Relaxed structures: amorphous Si0.7Ca0.3O1.7 on GaN

The learned potential PET-MAD made the insulator by melting and quenching. DFT then relaxed each cell, the stacks only partly.

A periodic stack with two interfaces, and hydrogen caps where the channel is cut (Ca13Ga120H18N120O84Si31), relaxed in r2SCAN:
386
Lattice="9.5674 5.5237 0 -9.5674 5.5237 0 0 0 49.2499" pbc="T T T"
Ga 0.024 5.513 0.01
Ga -1.555 8.258 0.034
Ga 1.766 8.312 0.026
Ga 4.567 8.303 0.018
Ga 1.567 2.709 0.05
Ga -3.228 5.537 0.052
Ga 3.144 5.462 0.068
Ga 6.363 5.528 0.094
N -0.098 1.842 0.582
N -7.989 4.645 0.591
N -1.61 4.617 0.59
N 4.767 4.561 0.607
N -6.385 7.335 0.632
N 0.097 7.367 0.6
N -1.6 10.11 0.636
N -4.81 4.602 0.65
N 1.566 4.558 0.698
N -3.177 7.376 0.67
N 6.252 7.384 0.656
N 3.172 7.218 0.804
Ga -0.016 1.84 2.563
Ga -7.97 4.618 2.56
Ga -4.794 4.605 2.588
Ga -1.596 4.605 2.578
Ga 1.593 4.601 2.617
Ga 4.776 4.595 2.589
Ga -6.376 7.355 2.572
Ga -3.19 7.37 2.603
Ga 0.024 7.365 2.572
Ga 6.355 7.374 2.596
Ga -1.587 10.124 2.589
Ga 3.19 7.347 2.674
N 0 0 3.237
N -4.784 2.762 3.237
N -1.595 2.762 3.237
N 1.595 2.762 3.237
N 4.784 2.762 3.237
N -6.378 5.524 3.237
N -3.189 5.524 3.237
N 0 5.524 3.237
N 3.189 5.524 3.237
N 6.378 5.524 3.237
N -1.595 8.286 3.237
N 1.595 8.286 3.237
Ga 0 0 5.194
Ga -4.784 2.762 5.194
Ga -1.595 2.762 5.194
Ga 1.595 2.762 5.194
Ga 4.784 2.762 5.194
Ga -6.378 5.524 5.194
Ga -3.189 5.524 5.194
Ga 0 5.524 5.194
Ga 3.189 5.524 5.194
Ga 6.378 5.524 5.194
Ga -1.595 8.286 5.194
Ga 1.595 8.286 5.194
N -3.189 1.841 5.835
N 0 1.841 5.835
N 3.189 1.841 5.835
N -7.973 4.603 5.835
N -4.784 4.603 5.835
N -1.595 4.603 5.835
N 1.595 4.603 5.835
N 4.784 4.603 5.835
N 7.973 4.603 5.835
N -3.189 7.365 5.835
N 0 7.365 5.835
N 3.189 7.365 5.835
Ga -3.189 1.841 7.792
Ga 0 1.841 7.792
Ga 3.189 1.841 7.792
Ga -7.973 4.603 7.792
Ga -4.784 4.603 7.792
Ga -1.595 4.603 7.792
Ga 1.595 4.603 7.792
Ga 4.784 4.603 7.792
Ga 7.973 4.603 7.792
Ga -3.189 7.365 7.792
Ga 0 7.365 7.792
Ga 3.189 7.365 7.792
N 0 0 8.432
N -4.784 2.762 8.432
N -1.595 2.762 8.432
N 1.595 2.762 8.432
N 4.784 2.762 8.432
N -6.378 5.524 8.432
N -3.189 5.524 8.432
N 0 5.524 8.432
N 3.189 5.524 8.432
N 6.378 5.524 8.432
N -1.595 8.286 8.432
N 1.595 8.286 8.432
Ga 0 0 10.389
Ga -4.784 2.762 10.389
Ga -1.595 2.762 10.389
Ga 1.595 2.762 10.389
Ga 4.784 2.762 10.389
Ga -6.378 5.524 10.389
Ga -3.189 5.524 10.389
Ga 0 5.524 10.389
Ga 3.189 5.524 10.389
Ga 6.378 5.524 10.389
Ga -1.595 8.286 10.389
Ga 1.595 8.286 10.389
N -3.189 1.841 11.029
N 0 1.841 11.029
N 3.189 1.841 11.029
N -7.973 4.603 11.029
N -4.784 4.603 11.029
N -1.595 4.603 11.029
N 1.595 4.603 11.029
N 4.784 4.603 11.029
N 7.973 4.603 11.029
N -3.189 7.365 11.029
N 0 7.365 11.029
N 3.189 7.365 11.029
H -3.189 1.841 12.049
H 0 1.841 12.049
H 3.189 1.841 12.049
H -7.973 4.603 12.049
H -1.595 4.603 12.049
H 4.784 4.603 12.049
H -3.189 7.365 12.049
H 0 7.365 12.049
H 3.189 7.365 12.049
H -3.189 1.841 16.009
H 0 1.841 16.009
H 3.189 1.841 16.009
H -7.973 4.603 16.009
H -1.595 4.603 16.009
H 4.784 4.603 16.009
H -3.189 7.365 16.009
H 0 7.365 16.009
H 3.189 7.365 16.009
N -3.189 1.841 17.029
N 0 1.841 17.029
N 3.189 1.841 17.029
N -7.973 4.603 17.029
N -4.784 4.603 17.029
N -1.595 4.603 17.029
N 1.595 4.603 17.029
N 4.784 4.603 17.029
N 7.973 4.603 17.029
N -3.189 7.365 17.029
N 0 7.365 17.029
N 3.189 7.365 17.029
Ga 0 0 17.669
Ga -4.784 2.762 17.669
Ga -1.595 2.762 17.669
Ga 1.595 2.762 17.669
Ga 4.784 2.762 17.669
Ga -6.378 5.524 17.669
Ga -3.189 5.524 17.669
Ga 0 5.524 17.669
Ga 3.189 5.524 17.669
Ga 6.378 5.524 17.669
Ga -1.595 8.286 17.669
Ga 1.595 8.286 17.669
N 0 0 19.626
N -4.784 2.762 19.626
N -1.595 2.762 19.626
N 1.595 2.762 19.626
N 4.784 2.762 19.626
N -6.378 5.524 19.626
N -3.189 5.524 19.626
N 0 5.524 19.626
N 3.189 5.524 19.626
N 6.378 5.524 19.626
N -1.595 8.286 19.626
N 1.595 8.286 19.626
Ga -3.189 1.841 20.266
Ga 0 1.841 20.266
Ga 3.189 1.841 20.266
Ga -7.973 4.603 20.266
Ga -4.784 4.603 20.266
Ga -1.595 4.603 20.266
Ga 1.595 4.603 20.266
Ga 4.784 4.603 20.266
Ga 7.973 4.603 20.266
Ga -3.189 7.365 20.266
Ga 0 7.365 20.266
Ga 3.189 7.365 20.266
N -3.189 1.841 22.223
N 0 1.841 22.223
N 3.189 1.841 22.223
N -7.973 4.603 22.223
N -4.784 4.603 22.223
N -1.595 4.603 22.223
N 1.595 4.603 22.223
N 4.784 4.603 22.223
N 7.973 4.603 22.223
N -3.189 7.365 22.223
N 0 7.365 22.223
N 3.189 7.365 22.223
Ga 0 0 22.863
Ga -4.784 2.762 22.863
Ga -1.595 2.762 22.863
Ga 1.595 2.762 22.863
Ga 4.784 2.762 22.863
Ga -6.378 5.524 22.863
Ga -3.189 5.524 22.863
Ga 0 5.524 22.863
Ga 3.189 5.524 22.863
Ga 6.378 5.524 22.863
Ga -1.595 8.286 22.863
Ga 1.595 8.286 22.863
N 0 0 24.82
N -4.784 2.762 24.82
N -1.595 2.762 24.82
N 1.595 2.762 24.82
N 4.784 2.762 24.82
N -6.378 5.524 24.82
N -3.189 5.524 24.82
N 0 5.524 24.82
N 3.189 5.524 24.82
N 6.378 5.524 24.82
N -1.595 8.286 24.82
N 1.595 8.286 24.82
Ga -1.594 4.578 25.41
Ga 4.776 4.611 25.416
Ga -3.194 7.373 25.378
Ga -0.001 7.397 25.435
Ga 3.187 7.37 25.439
Ga 0.011 1.837 25.529
Ga 3.209 1.856 25.481
Ga -7.968 4.601 25.493
Ga -4.772 4.612 25.51
Ga 1.592 4.622 25.467
Ga 6.371 7.34 25.522
Ga -1.57 10.129 25.514
N -3.242 7.356 27.248
N -1.579 4.475 27.338
N 4.707 4.656 27.305
N 3.205 7.416 27.337
N -0.005 7.491 27.343
N 3.26 1.921 27.439
N 1.526 4.724 27.433
N -7.881 4.613 27.459
N 6.361 7.255 27.526
N -1.469 10.154 27.482
N 0.08 1.849 27.556
N -4.689 4.658 27.588
Ga -2.984 5.619 27.936
Ga -0.15 5.653 27.862
Ga 4.908 2.89 28.019
Ga 3.187 5.581 28.018
Ga 1.613 8.265 28.026
Ga -1.606 2.675 28.123
Ga 1.684 2.887 28.061
Ga 6.363 5.289 28.097
Ga -6.345 5.617 28.077
Ga -1.767 8.254 28.141
Ga 4.777 8.261 28.079
Ga -9.449 5.504 28.206
O -1.581 6.481 29.131
O 6.291 3.647 29.193
O 2.35 3.329 29.739
O 3.583 5.869 29.775
O 1.636 7.67 29.834
O -1.922 2.626 29.935
O 4.233 8.427 29.88
O -9.01 5.325 30.049
O -6.454 5.928 29.954
Si 3.161 7.28 30.444
O 0.039 4.204 30.646
Ca -4.652 4.797 30.901
Si -7.81 5.987 30.898
Ca -0.243 6.558 30.866
Si 1.478 3.45 31.068
Si -1.486 3.604 31.137
O -2.433 4.919 31.244
O 1.172 1.888 31.496
O 3.136 7.239 32.027
O -7.187 5.399 32.341
O 1.9 4.152 32.446
O -1.378 3.069 32.648
O -0.642 7.466 32.75
O -4.599 5.831 32.864
Ca 2.68 5.845 33.534
Si -6.059 5.854 33.466
Ca -2.478 5.094 33.595
Ca 0.404 2.888 33.928
Si -0.055 8.309 33.912
O -0.56 9.868 34.035
O 1.588 8.399 34.078
O -6.486 7.289 34.181
O -0.273 5.006 34.465
O -6.11 4.711 34.634
O 3.955 4.183 35.161
Si 2.345 9.28 35.228
O -0.451 7.598 35.366
Si -0.285 10.593 35.439
O -0.906 1.086 35.457
Si 3.197 2.691 35.524
Si 0.012 6.013 35.634
O 5.997 5.996 35.637
O -3.01 5.118 35.772
O 1.643 6.081 35.832
O 1.208 10.265 35.944
O 1.736 2.955 36.086
Si 4.819 5.05 36.27
O 2.963 8.281 36.327
Si 7.4 6.073 36.461
O -1.361 10.124 36.601
O -5.411 7.509 36.657
Si 2.482 6.875 37.027
O 5.692 4.014 37.127
Si -2.413 5.565 37.136
O -0.757 5.821 37.052
O 3.815 5.934 37.172
O -2.901 7.129 37.585
Si -4.236 8.049 37.651
O 7.198 6.75 37.873
Ca -0.624 8.152 37.859
O 1.559 7.096 38.282
Ca 1.377 2.852 38.436
O -2.527 4.659 38.46
O 0.046 1.164 38.929
O 4.817 2.831 39.123
Si -1.512 1.284 39.291
O 0.012 4.368 39.443
Si -1.564 4.2 39.714
O -0.113 9.163 39.716
O -1.933 2.659 39.993
O 2.691 1.781 40.064
Ca -8.14 5.386 40.197
O 7.559 5.652 40.299
Ca 1.329 6.024 40.435
Si -5.374 7.665 40.466
O -2.06 7.583 40.592
O -4.42 6.358 40.724
O -2.095 5.019 41.008
Si -0.715 8.443 41.026
Si -2.901 6.367 41.314
O 3.239 6.127 41.415
O 4.452 3.179 41.703
O 0.386 7.561 41.748
Si 7.631 5.429 41.909
O -1.187 9.522 42.171
O 6.118 5.243 42.4
O -8.222 5.488 42.357
O -1.054 1.032 42.646
Si 5.024 4.158 42.855
O 1.432 5.02 42.851
Si 2.811 5.976 42.933
O -3.042 6.557 42.903
Si 0.487 0.973 43.273
O 1.046 2.477 43.442
Ca 1.025 8.866 43.529
O 3.923 4.966 43.72
O 2.62 7.293 43.817
Si 0.761 4.019 43.967
O -3.86 8.782 44.068
O -0.741 4.27 44.339
Si -3.291 7.269 44.313
O -9.114 5.705 44.715
O -1.885 7.212 45.114
O -4.406 6.51 45.217
O 1.725 4.336 45.296
O -1.748 1.234 45.614
O -1.477 9.714 45.573
O 0.608 8.102 45.657
Si 8.899 5.58 45.9
O 5.143 7.135 45.91
Ca 4.871 4.657 46.043
Ca 2.892 7.538 46.04
Si -0.933 8.238 46.037
Ca -1.737 4.806 46.139
Si 6.569 7.07 46.619
Si -4.673 6.567 46.847
Si 1.584 4.415 46.899
O -6.034 5.89 47.33
O -4.623 8.154 47.341
O -0.019 0.027 47.354
O 0.208 5.181 47.395
O 2.901 5.352 47.378
O -2.443 2.856 47.462
O 1.653 2.94 47.5
O -3.399 5.734 47.461
O 6.402 5.684 47.516
O -1.364 7.914 47.528
O 3.141 8.632 47.963
Ga -6.379 5.488 49.096
Ga -1.737 2.766 49.234
Ga 9.531 5.519 49.177
Ga -4.788 8.251 49.244

A periodic stack with two interfaces, and hydrogen caps where the channel is cut (Ca13Ga120H18N120O84Si31), relaxed in r2SCAN:
386
Lattice="9.5674 5.5237 0 -9.5674 5.5237 0 0 0 48.1427" pbc="T T T"
Ga 1.625 2.777 0.003
Ga 0.032 5.521 0.019
Ga -1.532 8.262 0.009
Ga 4.755 8.279 0.007
Ga 1.589 8.282 0.148
Ga 6.38 5.516 0.307
N -6.332 7.335 0.545
N -3.18 1.854 0.597
N -0.016 1.871 0.571
N -1.603 4.626 0.601
N 4.762 4.598 0.597
N -3.162 7.392 0.605
N -8.005 4.641 0.678
N -4.779 4.589 0.651
N 1.585 4.576 0.717
N 0.01 7.337 0.702
N 3.197 7.336 0.705
N -1.596 10.113 0.676
Ga -0.004 1.852 2.549
Ga -6.369 7.357 2.543
Ga -3.186 1.866 2.6
Ga -7.974 4.615 2.603
Ga -4.784 4.606 2.583
Ga -1.596 4.61 2.557
Ga 1.59 4.602 2.614
Ga 4.759 4.591 2.593
Ga -3.187 7.369 2.56
Ga 0.001 7.355 2.62
Ga 3.193 7.356 2.611
Ga -1.578 10.115 2.631
N 0 0 3.237
N -4.784 2.762 3.237
N -1.595 2.762 3.237
N 1.595 2.762 3.237
N 4.784 2.762 3.237
N -6.378 5.524 3.237
N -3.189 5.524 3.237
N 0 5.524 3.237
N 3.189 5.524 3.237
N 6.378 5.524 3.237
N -1.595 8.286 3.237
N 1.595 8.286 3.237
Ga 0 0 5.194
Ga -4.784 2.762 5.194
Ga -1.595 2.762 5.194
Ga 1.595 2.762 5.194
Ga 4.784 2.762 5.194
Ga -6.378 5.524 5.194
Ga -3.189 5.524 5.194
Ga 0 5.524 5.194
Ga 3.189 5.524 5.194
Ga 6.378 5.524 5.194
Ga -1.595 8.286 5.194
Ga 1.595 8.286 5.194
N -3.189 1.841 5.835
N 0 1.841 5.835
N 3.189 1.841 5.835
N -7.973 4.603 5.835
N -4.784 4.603 5.835
N -1.595 4.603 5.835
N 1.595 4.603 5.835
N 4.784 4.603 5.835
N 7.973 4.603 5.835
N -3.189 7.365 5.835
N 0 7.365 5.835
N 3.189 7.365 5.835
Ga -3.189 1.841 7.792
Ga 0 1.841 7.792
Ga 3.189 1.841 7.792
Ga -7.973 4.603 7.792
Ga -4.784 4.603 7.792
Ga -1.595 4.603 7.792
Ga 1.595 4.603 7.792
Ga 4.784 4.603 7.792
Ga 7.973 4.603 7.792
Ga -3.189 7.365 7.792
Ga 0 7.365 7.792
Ga 3.189 7.365 7.792
N 0 0 8.432
N -4.784 2.762 8.432
N -1.595 2.762 8.432
N 1.595 2.762 8.432
N 4.784 2.762 8.432
N -6.378 5.524 8.432
N -3.189 5.524 8.432
N 0 5.524 8.432
N 3.189 5.524 8.432
N 6.378 5.524 8.432
N -1.595 8.286 8.432
N 1.595 8.286 8.432
Ga 0 0 10.389
Ga -4.784 2.762 10.389
Ga -1.595 2.762 10.389
Ga 1.595 2.762 10.389
Ga 4.784 2.762 10.389
Ga -6.378 5.524 10.389
Ga -3.189 5.524 10.389
Ga 0 5.524 10.389
Ga 3.189 5.524 10.389
Ga 6.378 5.524 10.389
Ga -1.595 8.286 10.389
Ga 1.595 8.286 10.389
N -3.189 1.841 11.029
N 0 1.841 11.029
N 3.189 1.841 11.029
N -7.973 4.603 11.029
N -4.784 4.603 11.029
N -1.595 4.603 11.029
N 1.595 4.603 11.029
N 4.784 4.603 11.029
N 7.973 4.603 11.029
N -3.189 7.365 11.029
N 0 7.365 11.029
N 3.189 7.365 11.029
H -3.189 1.841 12.049
H 0 1.841 12.049
H 3.189 1.841 12.049
H -7.973 4.603 12.049
H -1.595 4.603 12.049
H 4.784 4.603 12.049
H -3.189 7.365 12.049
H 0 7.365 12.049
H 3.189 7.365 12.049
H -3.189 1.841 16.009
H 0 1.841 16.009
H 3.189 1.841 16.009
H -7.973 4.603 16.009
H -1.595 4.603 16.009
H 4.784 4.603 16.009
H -3.189 7.365 16.009
H 0 7.365 16.009
H 3.189 7.365 16.009
N -3.189 1.841 17.029
N 0 1.841 17.029
N 3.189 1.841 17.029
N -7.973 4.603 17.029
N -4.784 4.603 17.029
N -1.595 4.603 17.029
N 1.595 4.603 17.029
N 4.784 4.603 17.029
N 7.973 4.603 17.029
N -3.189 7.365 17.029
N 0 7.365 17.029
N 3.189 7.365 17.029
Ga 0 0 17.669
Ga -4.784 2.762 17.669
Ga -1.595 2.762 17.669
Ga 1.595 2.762 17.669
Ga 4.784 2.762 17.669
Ga -6.378 5.524 17.669
Ga -3.189 5.524 17.669
Ga 0 5.524 17.669
Ga 3.189 5.524 17.669
Ga 6.378 5.524 17.669
Ga -1.595 8.286 17.669
Ga 1.595 8.286 17.669
N 0 0 19.626
N -4.784 2.762 19.626
N -1.595 2.762 19.626
N 1.595 2.762 19.626
N 4.784 2.762 19.626
N -6.378 5.524 19.626
N -3.189 5.524 19.626
N 0 5.524 19.626
N 3.189 5.524 19.626
N 6.378 5.524 19.626
N -1.595 8.286 19.626
N 1.595 8.286 19.626
Ga -3.189 1.841 20.266
Ga 0 1.841 20.266
Ga 3.189 1.841 20.266
Ga -7.973 4.603 20.266
Ga -4.784 4.603 20.266
Ga -1.595 4.603 20.266
Ga 1.595 4.603 20.266
Ga 4.784 4.603 20.266
Ga 7.973 4.603 20.266
Ga -3.189 7.365 20.266
Ga 0 7.365 20.266
Ga 3.189 7.365 20.266
N -3.189 1.841 22.223
N 0 1.841 22.223
N 3.189 1.841 22.223
N -7.973 4.603 22.223
N -4.784 4.603 22.223
N -1.595 4.603 22.223
N 1.595 4.603 22.223
N 4.784 4.603 22.223
N 7.973 4.603 22.223
N -3.189 7.365 22.223
N 0 7.365 22.223
N 3.189 7.365 22.223
Ga 0 0 22.863
Ga -4.784 2.762 22.863
Ga -1.595 2.762 22.863
Ga 1.595 2.762 22.863
Ga 4.784 2.762 22.863
Ga -6.378 5.524 22.863
Ga -3.189 5.524 22.863
Ga 0 5.524 22.863
Ga 3.189 5.524 22.863
Ga 6.378 5.524 22.863
Ga -1.595 8.286 22.863
Ga 1.595 8.286 22.863
N 0 0 24.82
N -4.784 2.762 24.82
N -1.595 2.762 24.82
N 1.595 2.762 24.82
N 4.784 2.762 24.82
N -6.378 5.524 24.82
N -3.189 5.524 24.82
N 0 5.524 24.82
N 3.189 5.524 24.82
N 6.378 5.524 24.82
N -1.595 8.286 24.82
N 1.595 8.286 24.82
Ga -1.602 4.608 25.434
Ga 0.002 7.361 25.43
Ga -1.594 10.117 25.372
Ga -3.188 1.849 25.463
Ga 0.007 1.842 25.477
Ga 3.202 1.861 25.525
Ga -4.791 4.612 25.474
Ga 1.594 4.591 25.484
Ga 4.802 4.603 25.492
Ga -3.203 7.369 25.489
Ga 3.196 7.365 25.466
Ga 1.576 10.132 25.507
N -1.607 10.019 27.239
N -0.004 1.827 27.41
N -3.181 1.896 27.423
N -4.834 4.634 27.421
N -1.614 4.636 27.355
N 4.87 4.676 27.442
N 0.033 7.324 27.384
N -3.197 7.364 27.446
N 3.207 7.379 27.439
N 3.241 1.903 27.481
N 1.594 4.591 27.459
N 1.498 10.12 27.538
Ga -1.569 2.791 28.029
Ga -0.02 5.494 27.959
Ga 3.234 5.508 28.025
Ga 6.554 5.576 27.994
Ga 1.603 8.24 28.018
Ga -1.58 8.252 27.95
Ga -4.772 2.807 28.06
Ga -3.232 5.533 28.051
Ga 9.352 5.528 28.07
Ga -6.427 5.576 28.079
Ga 1.588 2.722 28.192
Ga 4.863 2.851 28.251
O 7.957 5.83 29.427
O -1.325 3.314 29.775
O -1.113 8.393 29.761
O -4.698 2.922 29.876
O -3.058 5.401 29.871
O 3.199 5.414 29.851
O -6.604 5.605 29.864
O 1.476 2.581 29.965
O 5.183 3.28 29.985
O 1.492 7.461 29.989
O -0.503 5.831 30.064
Si -1.743 4.714 30.465
Si -0.108 7.394 30.546
Ca 6.93 4.417 30.963
Si 2.481 6.332 30.959
Ca -0.235 1.635 31.15
Ca 3.144 3.308 31.213
Si -7.136 5.315 31.325
Si 4.381 8.511 31.372
O 0.838 10.416 31.436
O -6.39 3.977 31.829
O 3.665 7.103 31.779
O -1.788 4.388 32.043
O 1.601 5.547 31.975
O -0.059 7.901 32.053
O -2.22 1.666 32.183
O -6.779 6.553 32.302
O -4.161 3.362 32.56
Si 0.088 9.46 32.675
O -1.387 10.068 32.749
Si -2.56 3.11 32.753
O 0.518 1.625 33.4
O 2.616 3.317 33.417
Si 2.093 1.821 33.649
O 0.942 9.42 33.996
Ca 3.072 8.587 34.098
O -2.22 3.091 34.318
Ca 1.636 5.138 34.326
Ca 8.217 6.285 34.293
O -6.876 6.756 35.025
O -0.339 4.828 35.229
O 3.153 6.743 35.271
Si -1.446 3.795 35.616
O -6.45 4.286 35.787
Si -6.222 5.811 36.185
O -0.837 2.456 36.329
O 8.094 5.467 36.36
O -4.632 6.177 36.377
O -2.713 4.309 36.485
Ca 0.866 9.753 36.749
Si 2.704 6.837 36.819
O 1.239 7.49 36.912
O 2.559 5.226 37.215
Si -1.131 1.176 37.313
Si -3.711 5.234 37.329
O -7.053 5.909 37.559
O 0.219 0.707 38.042
O 2.182 2.699 38.019
O 3.724 7.502 37.957
O -4.764 4.382 38.209
O -2.728 6.065 38.326
Si 2.372 4.226 38.446
O -2.123 1.754 38.469
Ca -0.117 6.977 38.622
Si 1.606 1.28 38.721
Si -5.314 3.095 39.016
O 0.663 9.065 39.027
O 0.948 4.738 39.214
O -4.056 7.932 39.42
O 3.617 4.31 39.457
Si -3.038 6.722 39.826
Si -2.42 2.442 39.884
O -4.01 2.707 39.92
O 0.769 2.182 39.957
O -7.493 5.724 39.952
O 3.1 8.966 40.139
Si 1.585 9.69 40.145
O -1.355 3.728 40.233
Si 0.314 3.637 40.288
O -1.546 7.099 40.324
Si 4.51 3.27 40.352
O -3.633 5.76 40.971
O -2.16 1.476 41.128
O 5.511 4.307 41.181
O 3.675 2.434 41.399
O 0.842 4.163 41.747
O 0.893 9.621 41.651
Ca -5.779 5.799 41.778
Ca -1.501 5.686 42.02
O 3.326 5.511 42.246
Si 4.849 4.915 42.478
Si 1.709 5.248 42.636
O 0.693 6.473 42.725
Si 7.345 6.701 42.688
O 8.558 5.681 42.894
O 5.806 6.152 43.03
Si 0.461 10.483 42.969
O -7.889 5.892 43.366
O -2.071 2.462 43.646
O 4.831 3.95 43.816
O -4.871 5.843 43.992
O 2.083 4.843 44.184
O -2.266 4.935 44.242
O -0.046 9.449 44.23
O 2.894 8.42 44.299
O -2.916 7.49 44.395
O 0.042 3.687 44.666
Si -1.54 3.507 44.785
Si -3.485 5.948 44.768
Ca 4.035 6.51 44.753
Ca -6.707 6.946 44.834
Ca 0.661 7.357 44.8
Si -3.702 8.826 44.914
O 6.959 4.5 45.216
Si -0.998 9.8 45.535
Si 1.336 4.411 45.602
Si 3.065 9.044 45.759
O 4.927 2.934 46.179
O -2.012 3.035 46.251
O 1.775 2.977 46.322
O -6.505 5.101 46.264
O 2.834 5.372 46.333
O 0.296 5.496 46.341
O 9.16 5.536 46.336
O 4.417 8.265 46.345
O -3.551 5.764 46.355
O -1.012 8.407 46.386
O 1.752 8.398 46.507
Ga -1.603 2.811 48.008
Ga -4.738 8.284 48.017
Ga -0.017 0.018 48.123
Ga -6.378 5.458 48.106
Ga -3.207 5.533 48.097
Ga 3.113 5.523 48.109
